Relaxed crystal structures

TmRuGa3 (Pm-3m), relaxed in r2SCAN:
{"group": "Pm-3m", "cell": {"a": 6.332}, "sites": [["Tm", "3c", 0, 0.5, 0.5], ["Ru", "3d", 0.5, 0, 0], ["Ga", "1b", 0.5, 0.5, 0.5], ["Ga", "8g", 0.2117, 0.2117, 0.2117]]}

Ru2NbGa (Fm-3m), relaxed in PBEsol:
{"group": "Fm-3m", "cell": {"a": 6.127}, "sites": [["Ga", "4a", 0, 0, 0], ["Nb", "4b", 0.5, 0.5, 0.5], ["Ru", "8c", 0.25, 0.25, 0.25]]}

TmTaRu2 (Fm-3m), relaxed in r2SCAN:
{"group": "Fm-3m", "cell": {"a": 6.456}, "sites": [["Tm", "4a", 0, 0, 0], ["Ta", "4b", 0.5, 0.5, 0.5], ["Ru", "8c", 0.25, 0.25, 0.25]]}

TmTa2Ru4Ga (P4/mmm), relaxed in r2SCAN:
{"group": "P4/mmm", "cell": {"a": 4.462, "c": 6.308}, "sites": [["Tm", "1a", 0, 0, 0], ["Ga", "1d", 0.5, 0.5, 0.5], ["Ta", "1c", 0.5, 0.5, 0], ["Ta", "1b", 0, 0, 0.5], ["Ru", "4i", 0, 0.5, 0.2573]]}

TmRu2Sb (Fm-3m), relaxed in r2SCAN:
{"group": "Fm-3m", "cell": {"a": 6.487}, "sites": [["Tm", "4a", 0, 0, 0], ["Sb", "4b", 0.5, 0.5, 0.5], ["Ru", "8c", 0.25, 0.25, 0.25]]}

WRu3Ga2 (P-3m1), relaxed in r2SCAN:
{"group": "P-3m1", "cell": {"a": 4.283, "c": 5.276}, "sites": [["W", "1a", 0, 0, 0], ["Ga", "2d", "1/3", "2/3", 0.6651], ["Ru", "1b", 0, 0, 0.5], ["Ru", "2d", "1/3", "2/3", 0.1615]]}

MoRu3Ga2 (P-3m1), relaxed in r2SCAN:
{"group": "P-3m1", "cell": {"a": 4.285, "c": 5.263}, "sites": [["Mo", "1a", 0, 0, 0], ["Ga", "2d", "1/3", "2/3", 0.667], ["Ru", "1b", 0, 0, 0.5], ["Ru", "2d", "1/3", "2/3", 0.163]]}

RuGa2 (P6222), no spin, relaxed in r2SCAN:
{"group": "P6_222", "cell": {"a": 4.715, "c": 6.551}, "sites": [["Ru", "3d", 0.5, 0, 0.5], ["Ga", "6j", 0.1698, 0.3396, 0.5]]}

WRu3Ga2 (Cmcm), no spin, relaxed in r2SCAN:
{"group": "Cmcm", "cell": {"a": 4.281, "b": 12.914, "c": 6.061}, "sites": [["W", "4c", 0, 0.1659, 0.25], ["Ga", "4c", 0, 0.5, 0.25], ["Ga", "4c", 0, 0.8341, 0.25], ["Ru", "4a", 0, 0, 0], ["Ru", "8f", 0, 0.3322, 0.9992]]}

WRu3Ga2 (C2/m), no spin, relaxed in r2SCAN:
{"group": "C2/m", "cell": {"a": 12.907, "b": 4.286, "c": 10.064, "beta": 115.39}, "sites": [["W", "2a", 0, 0, 0], ["W", "4i", 0.7784, 0, 0.3333], ["Ga", "4i", 0.3333, 0, 0.0001], ["Ga", "4i", 0.1099, 0, 0.3336], ["Ga", "4i", 0.4441, 0, 0.3333], ["Ru", "4i", 0.2208, 0, 0.1698], ["Ru", "4i", 0.5558, 0, 0.1662], ["Ru", "4i", 0.8869, 0, 0.1642], ["Ru", "4i", 0.3323, 0, 0.5002], ["Ru", "2c", 0, 0, 0.5]]}

WRu3Ga2 (C2/m), relaxed in r2SCAN:
{"group": "C2/m", "cell": {"a": 12.907, "b": 4.286, "c": 10.063, "beta": 115.39}, "sites": [["W", "2a", 0, 0, 0], ["W", "4i", 0.7784, 0, 0.3333], ["Ga", "4i", 0.3333, 0, 0.0001], ["Ga", "4i", 0.1099, 0, 0.3337], ["Ga", "4i", 0.4442, 0, 0.3334], ["Ru", "4i", 0.2208, 0, 0.1698], ["Ru", "4i", 0.5558, 0, 0.1662], ["Ru", "4i", 0.8869, 0, 0.1642], ["Ru", "4i", 0.3323, 0, 0.5002], ["Ru", "2c", 0, 0, 0.5]]}

WRu3Ga2 (P4/nmm), relaxed in r2SCAN:
{"group": "P4/nmm", "origin": 1, "cell": {"a": 4.296, "c": 9.072}, "sites": [["Ru", "2a", 0, 0, 0], ["Ru", "4f", 0, 0, 0.3341], ["W", "2c", 0, 0.5, 0.1752], ["Ga", "2c", 0, 0.5, 0.8324], ["Ga", "2c", 0, 0.5, 0.5025]]}

WRu3Ga2 (P-3m1), relaxed in r2SCAN:
{"group": "P-3m1", "cell": {"a": 4.297, "c": 10.495}, "sites": [["Ga", "1a", 0, 0, 0], ["Ga", "1b", 0, 0, 0.5], ["Ga", "2d", "1/3", "2/3", 0.3352], ["W", "2d", "1/3", "2/3", 0.827], ["Ru", "2c", 0, 0, 0.2455], ["Ru", "2d", "1/3", "2/3", 0.5848], ["Ru", "2d", "1/3", "2/3", 0.0822]]}

WRu3Ga2 (I4/mmm), relaxed in r2SCAN:
{"group": "I4/mmm", "cell": {"a": 4.289, "c": 18.177}, "sites": [["Ga", "2a", 0, 0, 0], ["Ga", "2b", 0, 0, 0.5], ["Ga", "4e", 0, 0, 0.3343], ["W", "4e", 0, 0, 0.1628], ["Ru", "8g", 0, 0.5, 0.083], ["Ru", "4d", 0, 0.5, 0.25]]}

Ru2VGa (I4/mmm), relaxed in r2SCAN:
{"group": "I4/mmm", "cell": {"a": 4.216, "c": 11.997}, "sites": [["V", "4e", 0, 0, 0.127], ["Ga", "4e", 0, 0, 0.3759], ["Ru", "4c", 0, 0.5, 0], ["Ru", "4d", 0, 0.5, 0.25]]}

Ru2VGa (P4/mmm), relaxed in r2SCAN:
{"group": "P4/mmm", "cell": {"a": 2.999, "c": 5.95}, "sites": [["V", "1a", 0, 0, 0], ["Ga", "1b", 0, 0, 0.5], ["Ru", "2h", 0.5, 0.5, 0.2436]]}

Ru2VGa (R-3m), no spin, relaxed in r2SCAN:
{"group": "R-3m", "cell": {"a": 4.218, "c": 20.886}, "sites": [["V", "6c", 0, 0, 0.1221], ["Ga", "6c", 0, 0, 0.3757], ["Ru", "3a", 0, 0, 0], ["Ru", "3b", 0, 0, 0.5], ["Ru", "6c", 0, 0, 0.2449]]}
